Relaxed point defects in Cu2ZnSiSe2S2 (C2)

Each is one defect in a periodic cell, named by the atoms that it adds and removes. Nearby atoms may have rearranged, and its site needn't be the most stable one. Unless it was free, the lattice is the bulk crystal's, which may come from another functional.

Cr in place of one Cu atom (CrCu31S32Se32Si16Zn16, atomic moments summing to 3.8 μB), relaxed in r2SCAN:
128
Lattice="14.3696 0 -4.8131 4.7273 10.7265 -9.6497 -4.7273 10.7265 9.6497" pbc="T T T"
Si 17.852 10.824 -12.056
S 16.139 12.005 -11.492
Cu 14.362 10.704 -10.991
Se 12.583 12.174 -10.302
Zn 16.733 7.998 -9.64
Zn 10.756 10.66 -9.64
Zn 16.728 13.362 -9.643
Se 14.876 9.481 -8.976
Se 8.931 12.186 -8.994
Se 14.878 14.85 -8.976
Cu 13.08 8.024 -8.285
Cu 13.074 13.403 -8.281
Cr 7.005 10.723 -8.176
S 11.284 9.311 -7.771
S 5.111 12.11 -7.8
S 11.28 14.7 -7.774
Si 9.598 8.083 -7.206
Si 9.572 13.498 -7.229
S 13.846 6.633 -6.677
S 13.84 12.002 -6.676
S 7.842 14.679 -6.684
S 13.838 17.369 -6.682
S 7.908 9.237 -6.564
Cu 12.05 5.34 -6.192
Cu 6.005 8.057 -6.197
Cu 12.042 10.713 -6.165
Cu 6.049 13.38 -6.184
Cu 12.038 16.092 -6.166
Se 10.26 6.762 -5.46
Se 4.206 9.501 -5.5
Se 10.243 12.17 -5.48
Se 4.22 14.847 -5.48
Se 10.218 17.527 -5.483
Zn 14.321 2.681 -4.882
Zn 8.362 5.319 -4.823
Zn 8.399 10.691 -4.782
Zn 8.365 16.041 -4.82
Zn 14.353 18.725 -4.816
Se 6.504 6.806 -4.16
Se 6.517 12.158 -4.164
Se 12.517 14.851 -4.154
Se 6.505 17.524 -4.161
Se 12.491 20.213 -4.161
Se 12.488 4.139 -4.148
Se 12.517 9.477 -4.145
Cu 10.685 2.683 -3.462
Cu 4.706 5.355 -3.468
Cu 10.711 8.026 -3.451
Cu 4.699 10.717 -3.471
Cu 10.711 13.402 -3.457
Cu 4.698 16.079 -3.467
Cu 10.696 18.758 -3.463
S 8.885 3.966 -2.956
S 2.902 6.64 -2.967
S 2.896 12.004 -2.967
S 8.899 14.68 -2.961
S 2.9 17.364 -2.954
S 8.892 20.042 -2.957
S 8.908 9.308 -2.937
Si 7.177 2.764 -2.408
Si 1.189 5.444 -2.421
Si 7.183 8.119 -2.405
Si 1.184 10.806 -2.414
Si 7.182 13.489 -2.411
Si 1.182 16.171 -2.412
Si 7.181 18.844 -2.41
S 5.463 3.959 -1.858
S 5.469 9.32 -1.863
S 11.477 12.004 -1.851
S 5.466 14.68 -1.862
S 11.472 17.367 -1.854
S 5.474 20.046 -1.855
S 11.477 6.639 -1.837
Cu 3.659 2.672 -1.36
Cu 3.664 8.036 -1.357
Cu 9.67 10.726 -1.351
Cu 3.66 13.399 -1.356
Cu 9.668 16.079 -1.355
Cu 9.667 5.355 -1.348
Cu 3.675 18.762 -1.347
Se 1.852 4.119 -0.666
Se 7.854 6.796 -0.654
Se 1.855 9.482 -0.662
Se 7.855 12.163 -0.664
Se 1.855 14.851 -0.658
Se 7.859 17.524 -0.657
Se 1.834 20.193 -0.705
Zn 6.003 5.312 0.006
Zn 0.003 7.992 0.001
Zn 6 10.676 0.002
Zn 0.002 13.36 0
Zn 6.001 16.038 -0.002
Se 10.145 9.478 0.649
Se 4.145 6.798 0.661
Se 4.145 12.165 0.664
Se 10.152 14.846 0.666
Se 4.157 17.528 0.674
Cu 8.338 13.401 1.347
Cu 2.341 5.348 1.359
Cu 8.34 8.035 1.358
Cu 2.338 10.716 1.358
Cu 2.339 16.087 1.359
S 0.535 6.631 1.864
S 6.531 9.314 1.862
S 0.533 12 1.863
S 6.534 14.679 1.858
S 0.53 17.371 1.856
Si -1.182 5.443 2.421
Si 4.816 8.121 2.414
Si -1.18 10.804 2.417
Si 10.813 10.804 2.397
Si 4.816 13.49 2.415
Si -1.182 16.172 2.411
S 9.094 11.995 2.95
S 3.104 9.319 2.966
S 3.102 14.686 2.966
Cu 1.299 8.033 3.468
Cu 7.291 10.715 3.467
Cu 1.299 13.398 3.469
Se -0.505 9.482 4.169
Se 5.491 12.17 4.169
Se -0.506 14.85 4.162
Zn -2.36 7.995 4.832
Zn 3.638 10.677 4.83
Zn -2.361 13.361 4.822
Se 1.781 12.165 5.491
Cu -0.026 10.718 6.188
S -1.836 12.001 6.683

Nb in place of one Cu atom (Cu11NbS12Se12Si6Zn6, charge +4), loosely relaxed in r2SCAN:
48
Lattice="3.6393 -8.0449 4.8307 3.6393 8.0449 4.8307 -4.7273 0 9.6497" pbc="T T T"
S 0.435 1.311 1.831
Cu 1.321 -2.565 3.443
Cu 1.324 2.639 3.412
Se -0.517 -1.229 4.171
Zn 3.501 5.206 4.941
Zn 3.664 0.058 4.979
Se 1.752 -3.914 5.418
Se 1.747 1.449 5.492
Cu -0.006 -0.022 6.198
S 4.166 -1.425 6.694
S -1.812 1.257 6.685
S 4.165 3.934 6.745
Si 2.456 -2.641 7.204
Si 2.434 2.744 7.273
S 0.728 -1.458 7.765
S 0.723 3.934 7.828
Cu 4.9 -0.031 8.311
Cu -1.074 2.645 8.288
Cu -1.049 -2.735 8.379
Se 3.166 -3.977 8.943
Se -2.916 -1.285 8.985
Se 3.124 1.428 9.017
Zn 1.327 -5.434 9.641
Zn 1.4 -0.171 9.572
Zn 1.28 5.314 9.65
Se -0.559 -3.994 10.337
Se 5.368 -1.271 10.307
Se -0.503 1.464 10.338
Cu 3.617 -2.783 10.991
Nb -2.38 0.012 10.982
Cu 3.599 2.708 11
S 1.855 -1.435 11.493
S 1.825 4.003 11.542
Si 0.06 -7.9 11.968
Si 0.225 -2.699 12.035
Si 5.964 0.001 12.1
Si 0.146 2.84 12.199
S 4.357 1.311 12.607
S -1.616 3.986 12.63
S -1.529 -1.427 12.66
Cu 2.597 -0.004 13.065
Se 0.816 -3.92 13.865
Se 0.817 1.434 13.852
Zn -1.129 -5.308 14.333
Se 3.057 -1.24 15.115
Cu 1.276 -2.641 15.867
Cu 1.233 2.68 15.871
S 1.985 1.247 17.452

Nb in place of one Cu atom (Cu11NbS12Se12Si6Zn6, charge +2, atomic moments summing to 1.7 μB), loosely relaxed in r2SCAN:
48
Lattice="3.6393 -8.0449 4.8307 3.6393 8.0449 4.8307 -4.7273 0 9.6497" pbc="T T T"
S 0.357 1.373 1.855
Cu 1.294 -2.612 3.447
Cu 1.32 2.614 3.452
Se -0.52 -1.22 4.155
Zn 3.571 5.251 4.873
Zn 3.679 0.009 4.977
Se 1.749 -3.902 5.455
Se 1.771 1.427 5.511
Cu -0.032 -0.02 6.19
S 4.197 -1.437 6.722
S -1.83 1.27 6.668
S 4.177 3.948 6.71
Si 2.472 -2.623 7.227
Si 2.457 2.758 7.257
S 0.753 -1.434 7.772
S 0.753 3.955 7.807
Cu -1.054 2.673 8.248
Cu -1.021 -2.72 8.324
Cu 4.923 -0.016 8.319
Se -2.893 -1.318 8.924
Se 3.15 -3.967 8.966
Se 3.147 1.441 9.005
Zn 1.28 -5.412 9.636
Zn 1.384 -0.132 9.593
Zn 1.278 5.315 9.66
Se -0.578 -3.947 10.333
Se 5.387 -1.269 10.311
Se -0.462 1.499 10.278
Cu 3.612 -2.758 10.99
Nb -2.404 0.024 11.029
Cu 3.612 2.695 10.999
S 1.843 -1.424 11.501
S 1.825 3.974 11.531
Si 0.076 -7.931 12.007
Si 0.194 -2.667 12.049
Si 5.956 0.037 12.087
Si 0.143 2.8 12.151
S 4.313 1.288 12.622
S -1.622 3.934 12.626
S -1.535 -1.465 12.747
Cu 2.561 -0.041 13.125
Se 0.816 -3.938 13.838
Se 0.794 1.42 13.844
Zn -1.137 -5.308 14.351
Se 3.05 -1.263 15.146
Cu 1.266 -2.707 15.859
Cu 1.245 2.669 15.852
S 2.002 1.256 17.447

Nb in place of one Cu atom (Cu11NbS12Se12Si6Zn6, atomic moments summing to 1.6 μB), relaxed in r2SCAN:
48
Lattice="3.6393 -8.0449 4.8307 3.6393 8.0449 4.8307 -4.7273 0 9.6497" pbc="T T T"
Si -0.929 -0.195 2.33
Cu 1.247 -2.457 3.435
Cu 1.371 2.671 3.568
Se -0.679 -1.399 4.301
Zn 3.602 5.291 4.859
Se 1.663 -3.826 5.424
Se 1.765 1.366 5.49
Cu -0.082 -0.066 6.203
S 4.289 -5.914 6.401
S 4.165 -1.469 6.712
S -1.865 1.256 6.697
S 4.163 3.941 6.716
Si 2.422 -2.628 7.239
Si 2.444 2.739 7.244
S 0.719 -1.43 7.825
S 0.69 3.86 7.814
Cu -1.11 -2.719 8.316
Cu 4.918 -0.085 8.353
Cu -1.082 2.55 8.377
Se 3.087 -3.963 8.993
Se 3.126 1.409 8.978
Se -2.892 -1.228 9.069
Zn 1.289 -5.544 9.548
Zn 1.258 -0.03 9.64
Zn 1.188 5.149 9.741
Se -0.547 -3.972 10.289
Se 5.322 -1.417 10.299
Se -0.658 1.329 10.407
Cu 3.532 -2.798 11.042
Cu 3.675 2.59 11.023
Nb -3.129 0.064 11.404
S 1.862 -1.346 11.485
S 1.831 3.851 11.56
Si 0.206 -2.595 11.965
Si 0.067 -7.964 12.086
Si 0.103 2.686 12.11
S 4.591 1.153 12.512
S -1.534 3.964 12.644
S -1.536 -1.428 12.656
Cu 2.741 0.003 13.117
Se 0.85 -3.846 13.726
Se 0.831 1.375 13.847
Zn -1.207 -5.072 14.098
Zn -1.032 -0.062 14.547
Se 3.049 -1.263 15.177
Cu 1.243 2.688 15.838
Cu 1.261 -2.722 15.851
S 1.961 1.236 17.437

Nb in place of one Cu atom (Cu11NbS12Se12Si6Zn6, charge -2), loosely relaxed in r2SCAN:
48
Lattice="3.6393 -8.0449 4.8307 3.6393 8.0449 4.8307 -4.7273 0 9.6497" pbc="T T T"
Si -0.731 -0.136 2.174
Cu 1.273 -2.696 3.557
Cu 1.623 2.823 3.731
Se -0.576 -1.353 4.23
Zn 3.603 -0.093 4.781
Zn 3.621 5.32 4.903
Se 1.825 -3.924 5.498
Se 1.779 1.407 5.592
Cu -0.113 -0.043 6.171
S 4.105 -1.424 6.681
S -1.91 1.267 6.652
S 4.174 3.929 6.74
S 3.919 -5.829 6.986
Si 2.386 -2.627 7.237
Si 2.467 2.74 7.318
S 0.706 -1.37 7.824
S 0.724 3.912 7.842
Cu -1.161 2.715 8.249
Cu -1.148 -2.616 8.327
Cu 4.905 -0.107 8.344
Se 3.066 -3.834 9.102
Se -2.92 -1.153 9.057
Se 3.161 1.434 9.069
Zn 1.307 -5.516 9.476
Zn 1.245 0.009 9.636
Zn 1.307 5.239 9.724
Se -0.577 -3.942 10.265
Se 5.309 -1.431 10.29
Se -0.656 1.465 10.316
Cu 3.753 2.645 11.125
Cu 3.484 -2.685 11.161
Nb -3.104 0.524 11.209
S 1.721 -1.331 11.501
S 1.887 3.908 11.556
Si 0.02 -2.553 12.006
Si 0.158 2.725 12.071
S -1.733 -1.362 12.535
S 4.595 1.094 12.525
S -1.434 4.067 12.62
Cu 2.734 -0.028 13.078
Se 0.675 -3.849 13.748
Se 0.785 1.35 13.796
Zn -0.517 -5.994 14.201
Se 3.044 -1.344 15.093
Cu 1.226 2.704 15.735
Cu 1.18 -2.714 15.83
Si 3.669 0.016 16.819
S 1.908 1.162 17.252

Nb in place of one Cu atom (Cu11NbS12Se12Si6Zn6, charge -4), loosely relaxed in r2SCAN:
48
Lattice="3.6393 -8.0449 4.8307 3.6393 8.0449 4.8307 -4.7273 0 9.6497" pbc="T T T"
S 0.238 1.481 1.904
Cu 1.385 -2.557 3.493
Cu 1.505 2.648 3.486
Se -0.488 -1.167 4.081
Zn 3.419 0.213 4.62
Se 1.84 -3.901 5.467
Se 1.707 1.611 5.707
Cu -0.04 -0.004 6.177
S 4.179 -1.335 6.619
S -1.887 1.192 6.617
S 4.147 4.026 6.782
Si 2.553 -2.577 7.193
Si 2.424 2.885 7.404
S 0.85 -1.395 7.728
S 0.733 4.095 7.889
Cu -0.983 2.59 8.152
Cu -0.967 -2.612 8.322
Cu 4.906 0.04 8.265
Se 3.166 -3.958 8.933
Se 3.182 1.513 9.08
Zn 1.333 -5.575 9.571
Se -2.488 -1.235 9.598
Zn 1.349 -0.081 9.596
Zn 1.283 5.388 9.833
Se -0.466 -4.082 10.228
Se 5.483 -1.284 10.229
Se -0.418 1.42 10.164
Cu 3.689 -2.723 10.945
Cu 3.583 2.872 11.076
S 1.848 -1.501 11.405
Nb -2.337 0.195 11.648
S 1.842 4.138 11.566
Si 0.249 -2.849 12
Si 5.946 0.079 12
Si 0.023 7.839 12.089
Si -0.979 2.021 12.387
S 4.237 1.245 12.537
S -1.524 4.175 12.673
S -1.308 -1.675 12.844
Cu 2.329 0.035 12.962
Se 0.888 -4.091 13.843
Se 0.762 1.564 13.87
Zn -1.074 -5.43 14.331
Zn -0.791 5.402 14.496
Se 2.968 -1.215 14.858
Cu 1.261 -2.655 15.775
Cu 1.22 2.775 15.89
S 1.986 1.292 17.389

Nb in place of one Cu atom (Cu11NbS12Se12Si6Zn6, charge -3, atomic moments summing to 2.2 μB), loosely relaxed in r2SCAN:
48
Lattice="3.6393 -8.0449 4.8307 3.6393 8.0449 4.8307 -4.7273 0 9.6497" pbc="T T T"
S 0.284 1.622 1.936
Si -0.306 -0.483 2.076
Cu 1.136 -2.184 2.818
Cu 1.285 2.67 3.629
Se -0.625 -1.235 4.263
Zn 3.485 5.175 4.735
Zn 3.374 -5.253 4.819
Se 1.658 -3.683 5.441
Se 1.771 1.378 5.553
Cu -0.077 -0.029 6.263
S 4.147 3.908 6.646
S 4.18 -1.443 6.736
S -1.857 1.267 6.766
Si 2.441 -2.612 7.277
Si 2.46 2.737 7.287
S 0.798 3.986 7.813
S 0.759 -1.387 7.869
Cu -0.907 -2.86 8.227
Cu -1.001 2.747 8.231
Cu 4.934 -0.028 8.333
Si -3.286 0.616 8.318
Se -2.927 -1.676 8.736
Se 3.034 -3.947 9.038
Se 3.167 1.467 9.047
Zn 1.13 -5.648 9.595
Zn 1.341 -0.055 9.715
Zn 1.042 5.462 9.702
Se -0.562 -3.969 10.329
Se 5.376 -1.341 10.286
Se -0.481 1.457 10.278
Nb -2.68 -0.002 10.743
Cu 3.564 -2.75 11.028
Cu 3.692 2.77 11.111
S 1.761 3.935 11.429
S 1.825 -1.42 11.543
Si 0.144 -2.643 12.061
Si 0.096 2.76 12.082
S -1.707 3.861 12.519
S -1.497 -1.372 12.638
S 4.317 1.261 12.577
Cu 2.641 -0.063 13.163
Se 0.716 -3.973 13.814
Se 0.771 1.43 13.818
Zn -1.037 -0.053 14.544
Se 2.97 -1.169 15.196
Cu 1.291 -2.676 15.752
Cu 1.263 2.66 15.837
S 1.945 1.333 17.525

Nb in place of one Cu atom (Cu11NbS12Se12Si6Zn6, charge -1, atomic moments summing to 2.3 μB), loosely relaxed in r2SCAN:
48
Lattice="3.6393 -8.0449 4.8307 3.6393 8.0449 4.8307 -4.7273 0 9.6497" pbc="T T T"
Si -0.794 -0.175 2.33
Cu 1.107 -2.357 3.131
Cu 1.347 2.666 3.52
Se -0.717 -1.41 4.337
Zn 3.6 5.304 4.873
Se 1.634 -3.719 5.391
Se 1.761 1.355 5.467
Cu -0.077 -0.076 6.207
S 3.963 -5.992 6.501
S 4.16 -1.457 6.741
S -1.865 1.257 6.683
S 4.155 3.892 6.683
Si 2.418 -2.64 7.242
Si 2.438 2.704 7.239
S 0.726 -1.428 7.842
S 0.708 3.859 7.819
Cu -1.091 -2.743 8.309
Cu 4.927 -0.046 8.357
Cu -1.069 2.55 8.352
Se 3.099 -3.929 9.028
Se -2.89 -1.272 9.008
Se 3.128 1.424 9.006
Zn 1.308 -5.541 9.511
Zn 1.279 -0.046 9.656
Zn 1.163 5.168 9.768
Se -0.529 -3.979 10.304
Se 5.355 -1.374 10.302
Se -0.629 1.354 10.396
Cu 3.761 2.635 11.045
Cu 3.586 -2.766 11.07
Nb -3.021 0.084 11.325
S 1.874 -1.367 11.494
S 1.829 3.835 11.554
Si 0.207 -2.604 12.006
Si 0.06 -7.952 12.081
Si 0.107 2.684 12.131
S 4.586 1.133 12.519
S -1.521 -1.497 12.688
S -1.548 3.94 12.656
Cu 2.759 -0.023 13.125
Se 0.878 -3.867 13.761
Se 0.829 1.347 13.847
Zn -1.2 -5.019 14.178
Zn -1.041 -0.11 14.529
Se 3.003 -1.265 15.201
Cu 1.266 2.661 15.826
Cu 1.233 -2.741 15.881
S 1.984 1.277 17.47

Nb in place of one Cu atom (Cu11NbS12Se12Si6Zn6, charge +1, atomic moments summing to 2.3 μB), loosely relaxed in r2SCAN:
48
Lattice="3.6393 -8.0449 4.8307 3.6393 8.0449 4.8307 -4.7273 0 9.6497" pbc="T T T"
Cu 1.318 -2.557 3.412
Cu 1.315 2.6 3.437
Se -0.527 -1.196 4.122
Zn 3.63 5.298 4.841
Zn 3.695 -0.053 4.922
Se 1.716 -3.853 5.434
Se 1.795 1.405 5.487
Cu -0.026 -0.029 6.188
S 3.814 -6.522 6.654
S 4.202 -1.455 6.717
S -1.823 1.262 6.672
S 4.181 3.971 6.698
Si 2.464 -2.621 7.226
Si 2.478 2.754 7.236
S 0.767 -1.417 7.795
S 0.767 3.934 7.797
Cu -1.017 -2.716 8.307
Cu 4.932 -0.026 8.301
Cu -1.01 2.622 8.284
Se 3.136 -3.963 8.97
Se -2.846 -1.282 8.979
Se 3.162 1.436 8.984
Zn 1.269 -5.425 9.641
Zn 1.362 -0.104 9.647
Zn 1.287 5.304 9.654
Se -0.559 -3.941 10.328
Se 5.395 -1.264 10.305
Se -0.476 1.43 10.313
Cu 3.645 -2.764 10.983
Cu 3.623 2.692 10.991
Nb -2.564 0.11 11.194
S 1.881 -1.446 11.514
S 1.824 3.964 11.525
Si 0.097 -7.957 12.048
Si 0.234 -2.692 12.07
Si 5.92 0.087 12.069
Si 0.139 2.765 12.111
S 4.246 1.281 12.64
S -1.608 3.918 12.637
S -1.454 -1.495 12.716
Cu 2.524 -0.072 13.172
Se 0.841 -3.993 13.848
Se 0.785 1.429 13.855
Zn -1.176 -5.28 14.29
Se 3.066 -1.288 15.176
Cu 1.256 2.697 15.844
Cu 1.271 -2.739 15.858
S 2.002 1.248 17.417

Nb in place of one Cu atom (Cu11NbS12Se12Si6Zn6, charge +3, atomic moments summing to 0.8 μB), loosely relaxed in r2SCAN:
48
Lattice="3.6393 -8.0449 4.8307 3.6393 8.0449 4.8307 -4.7273 0 9.6497" pbc="T T T"
S 0.384 1.316 1.819
Cu 1.336 -2.561 3.433
Cu 1.327 2.579 3.408
Se -0.514 -1.233 4.167
Zn 3.524 5.202 4.909
Zn 3.684 0.043 5.004
Se 1.76 -3.891 5.426
Se 1.765 1.432 5.513
Cu -0.026 -0.024 6.197
S 4.192 -1.436 6.718
S -1.817 1.266 6.686
S 4.18 3.942 6.735
Si 2.472 -2.63 7.218
Si 2.457 2.747 7.274
S 0.747 -1.447 7.773
S 0.744 3.934 7.835
Cu 4.904 -0.029 8.333
Cu -1.056 2.653 8.291
Cu -1.042 -2.714 8.38
Se 3.168 -3.999 8.94
Se -2.938 -1.298 8.966
Se 3.151 1.446 9.027
Zn 1.308 -5.444 9.629
Zn 1.423 -0.161 9.575
Zn 1.278 5.313 9.671
Se -0.558 -3.98 10.343
Se 5.373 -1.291 10.315
Se -0.455 1.451 10.326
Cu 3.617 -2.807 10.989
Nb -2.378 0.02 11.018
Cu 3.611 2.731 11.002
S 1.87 -1.435 11.494
S 1.826 3.995 11.563
Si 0.074 -7.916 11.992
Si 0.233 -2.692 12.038
Si 5.948 -0.001 12.098
Si 0.147 2.812 12.184
S 4.329 1.291 12.6
S -1.622 3.939 12.63
S -1.495 -1.427 12.703
Cu 2.581 -0.04 13.116
Se 0.819 -3.937 13.856
Se 0.813 1.419 13.855
Zn -1.139 -5.306 14.321
Se 3.054 -1.263 15.15
Cu 1.268 -2.693 15.869
Cu 1.242 2.665 15.868
S 1.988 1.236 17.451

V in place of one Cu atom (Cu11S12Se12Si6VZn6, charge +4, atomic moments summing to 1.8 μB), loosely relaxed in r2SCAN:
48
Lattice="3.6393 -8.0449 4.8307 3.6393 8.0449 4.8307 -4.7273 0 9.6497" pbc="T T T"
S 0.467 1.294 1.866
Cu 1.318 2.667 3.439
Cu 1.311 -2.61 3.455
Se -0.515 -1.25 4.182
Zn 3.641 0.012 4.936
Zn 3.584 5.248 4.877
Se 1.779 -3.926 5.432
Se 1.757 1.447 5.499
Cu -0.04 0.004 6.188
S 4.179 -1.409 6.702
S -1.836 1.289 6.676
S 4.175 3.951 6.715
Si 2.463 -2.635 7.203
Si 2.457 2.755 7.261
S 0.749 -1.428 7.757
S 0.746 3.957 7.828
Cu -1.032 -2.713 8.315
Cu 4.914 -0.027 8.333
Cu -1.06 2.684 8.269
Se 3.145 -3.955 8.958
Se -2.88 -1.29 8.965
Se 3.138 1.436 9.016
Zn 1.281 -5.412 9.627
Zn 1.365 -0.135 9.596
Zn 1.272 5.312 9.682
Se -0.585 -3.951 10.314
Se 5.389 -1.291 10.32
Se -0.523 1.459 10.291
Cu 3.605 -2.763 11.003
V -2.38 0.018 10.989
Cu 3.621 2.706 10.999
S 1.836 -1.427 11.505
S 1.82 3.957 11.534
Si 0.076 -7.935 12.029
Si 0.166 -2.661 12.043
Si 6.004 0.017 12.096
Si 0.128 2.769 12.137
S 4.35 1.282 12.613
S -1.602 3.951 12.62
S -1.572 -1.411 12.655
Cu 2.575 -0.027 13.124
Se 0.803 -3.921 13.851
Se 0.794 1.414 13.852
Zn -1.096 -5.358 14.389
Se 3.052 -1.256 15.153
Cu 1.252 -2.668 15.871
Cu 1.242 2.672 15.854
S 1.989 1.26 17.458

V in place of one Cu atom (Cu11S12Se12Si6VZn6, charge +2, atomic moments summing to 1.7 μB), loosely relaxed in r2SCAN:
48
Lattice="3.6393 -8.0449 4.8307 3.6393 8.0449 4.8307 -4.7273 0 9.6497" pbc="T T T"
S 0.45 1.313 1.842
Cu 1.32 2.625 3.436
Cu 1.307 -2.614 3.452
Se -0.516 -1.237 4.169
Zn 3.645 0.006 4.929
Zn 3.586 5.258 4.887
Se 1.762 -3.914 5.446
Se 1.758 1.437 5.506
Cu -0.034 -0.016 6.194
S 4.178 -1.421 6.7
S -1.827 1.281 6.677
S 4.176 3.941 6.722
Si 2.467 -2.624 7.219
Si 2.449 2.755 7.259
S 0.748 -1.436 7.775
S 0.743 3.953 7.817
Cu -1.039 -2.722 8.326
Cu 4.913 -0.021 8.318
Cu -1.064 2.674 8.278
Se 3.159 -3.962 8.96
Se -2.873 -1.286 8.968
Se 3.132 1.437 9.008
Zn 1.294 -5.417 9.629
Zn 1.348 -0.115 9.601
Zn 1.275 5.312 9.67
Se -0.575 -3.962 10.322
Se 5.394 -1.274 10.314
Se -0.531 1.467 10.305
Cu 3.608 -2.756 10.996
V -2.388 0.028 11.006
Cu 3.617 2.692 10.998
S 1.839 -1.414 11.501
S 1.818 3.956 11.535
Si 0.085 -7.924 12.03
Si 0.177 -2.654 12.029
Si 6.005 0.023 12.085
Si 0.123 2.789 12.143
S 4.355 1.28 12.609
S -1.617 3.953 12.633
S -1.568 -1.424 12.656
Cu 2.584 -0.031 13.13
Se 0.8 -3.912 13.833
Se 0.789 1.42 13.84
Zn -1.113 -5.335 14.381
Se 3.057 -1.256 15.166
Cu 1.258 -2.694 15.861
Cu 1.245 2.662 15.857
S 2.002 1.255 17.46

V in place of one Cu atom (Cu11S12Se12Si6VZn6, atomic moments summing to 3 μB), loosely relaxed in r2SCAN:
48
Lattice="3.6393 -8.0449 4.8307 3.6393 8.0449 4.8307 -4.7273 0 9.6497" pbc="T T T"
S 0.325 1.413 1.824
Cu 1.322 -2.589 3.424
Cu 1.37 2.589 3.44
Se -0.522 -1.212 4.123
Zn 3.661 0.001 4.87
Se 1.732 -3.876 5.461
Se 1.786 1.437 5.51
Cu -0.022 -0.026 6.179
S 4.18 -1.417 6.702
S -1.833 1.26 6.655
S 4.175 3.976 6.698
Si 2.466 -2.611 7.235
Si 2.468 2.765 7.256
S 0.76 -1.41 7.796
S 0.747 3.937 7.81
Cu -1.057 -2.681 8.303
Cu 4.935 -0.02 8.312
Cu -1.025 2.601 8.294
Se 3.156 -3.966 8.956
Se -2.853 -1.225 8.992
Se 3.148 1.435 9.003
Zn 1.28 -5.419 9.627
Zn 1.277 5.32 9.647
Zn 1.317 -0.088 9.663
Se -0.562 -3.946 10.302
Se 5.398 -1.272 10.312
Se -0.538 1.406 10.333
Cu 3.633 -2.768 10.985
Cu 3.61 2.698 11.003
V -2.472 0.001 11.251
S 1.861 -1.46 11.509
S 1.807 3.97 11.516
Si 0.09 -7.972 12.042
Si 0.192 -2.696 12.071
Si 5.997 0.103 12.051
Si 0.112 2.767 12.084
S 4.298 1.276 12.621
S -1.607 3.951 12.623
S -1.465 -1.49 12.753
Cu 2.532 -0.044 13.13
Se 0.826 -4.009 13.843
Se 0.792 1.451 13.834
Zn -1.164 -5.349 14.376
Zn -1.08 5.322 14.477
Se 3.043 -1.266 15.136
Cu 1.244 -2.714 15.838
Cu 1.25 2.697 15.843
S 2.002 1.256 17.414

V in place of one Cu atom (Cu11S12Se12Si6VZn6, charge -2, atomic moments summing to 3 μB), loosely relaxed in r2SCAN:
48
Lattice="3.6393 -8.0449 4.8307 3.6393 8.0449 4.8307 -4.7273 0 9.6497" pbc="T T T"
S 0.584 1.176 1.844
Si -1.154 0.044 2.428
Cu 1.354 2.588 3.438
Cu 1.251 -2.721 3.541
Se -0.546 -1.277 4.208
Zn 3.717 -0.015 4.998
Se 1.828 -3.991 5.549
Se 1.804 1.434 5.537
Cu -0.006 -0.036 6.209
S -1.808 1.259 6.675
S 4.188 3.972 6.712
S 4.235 -1.463 6.807
Si 2.492 -2.634 7.262
Si 2.473 2.784 7.261
S 0.791 -1.427 7.811
S 0.734 3.925 7.802
Cu -0.991 -2.801 8.261
Cu 5.005 -0.009 8.347
Cu -1.158 2.705 8.32
Se -2.902 -1.333 8.8
Se 3.174 -3.998 8.988
Se 3.198 1.466 8.987
Zn 1.194 5.324 9.644
Zn 1.287 -5.416 9.674
Zn 1.357 0.005 9.666
Se -0.568 -4.001 10.287
Se -0.517 1.486 10.303
Se 5.415 -1.278 10.356
Cu 3.591 -2.759 11
V -2.199 -0.319 10.952
Cu 3.634 2.66 11.054
Si -0.324 -1.869 11.245
S 1.836 -1.399 11.446
S 1.821 3.961 11.457
Si 0.114 2.777 12.07
S 4.413 1.248 12.642
S -1.592 3.943 12.675
S -1.632 -1.454 13.002
Cu 2.568 -0.02 13.068
Se 0.77 -3.893 13.761
Se 0.803 1.442 13.818
Zn -0.869 -5.363 14.495
Zn -1.056 5.35 14.52
Se 2.962 -1.267 15.095
Cu 1.218 -2.867 15.808
Cu 1.247 2.662 15.851
Si 3.715 0.08 16.797
S 2.051 1.279 17.461

V in place of one Cu atom (Cu11S12Se12Si6VZn6, charge -4, atomic moments summing to 3 μB), loosely relaxed in r2SCAN:
48
Lattice="3.6393 -8.0449 4.8307 3.6393 8.0449 4.8307 -4.7273 0 9.6497" pbc="T T T"
S 0.147 1.454 1.971
Cu 1.09 -2.61 3.434
Cu 1.374 2.551 3.527
Se -0.737 -1.242 4.23
Se 1.795 -3.883 5.376
Se 1.898 1.328 5.504
Cu 0.013 0.008 6.182
S 4.18 -1.492 6.602
S -1.812 1.271 6.67
S 4.152 3.929 6.683
Si 2.481 -2.64 7.176
Si 2.459 2.7 7.194
S 0.773 -1.452 7.771
S 0.838 3.976 7.763
Cu 4.908 -0.083 8.202
Si -3.338 0.732 8.188
Cu -0.868 2.633 8.199
Cu -0.95 -2.833 8.349
Se 3.114 -3.99 8.935
Se -2.883 -1.475 8.864
Se 3.183 1.422 8.982
Zn 1.415 -0.151 9.649
Zn 1.01 5.375 9.721
Zn 1.151 -5.335 9.78
Se -0.4 1.38 10.244
Se 5.478 -1.245 10.26
Se -0.514 -3.748 10.523
V -2.737 0.463 10.554
Cu 3.767 -2.782 10.882
Cu 3.659 2.719 10.988
S 2.053 -1.444 11.43
S 1.808 3.944 11.489
Si 0.137 2.707 12.059
Si 5.868 0.103 12.159
Si 0.275 -2.306 12.439
S -2.332 -0.988 12.364
S -1.609 3.863 12.594
S 4.205 1.371 12.721
Cu 2.556 -0.123 13.174
Se 0.943 -4.068 13.819
Se 0.751 1.414 13.807
Zn -0.721 -0.636 13.925
Zn -1.003 -5.464 14.374
Zn -1.097 5.244 14.46
Se 2.976 -1.212 15.205
Cu 1.308 2.786 15.732
Cu 1.326 -2.775 15.789
S 1.881 1.315 17.345
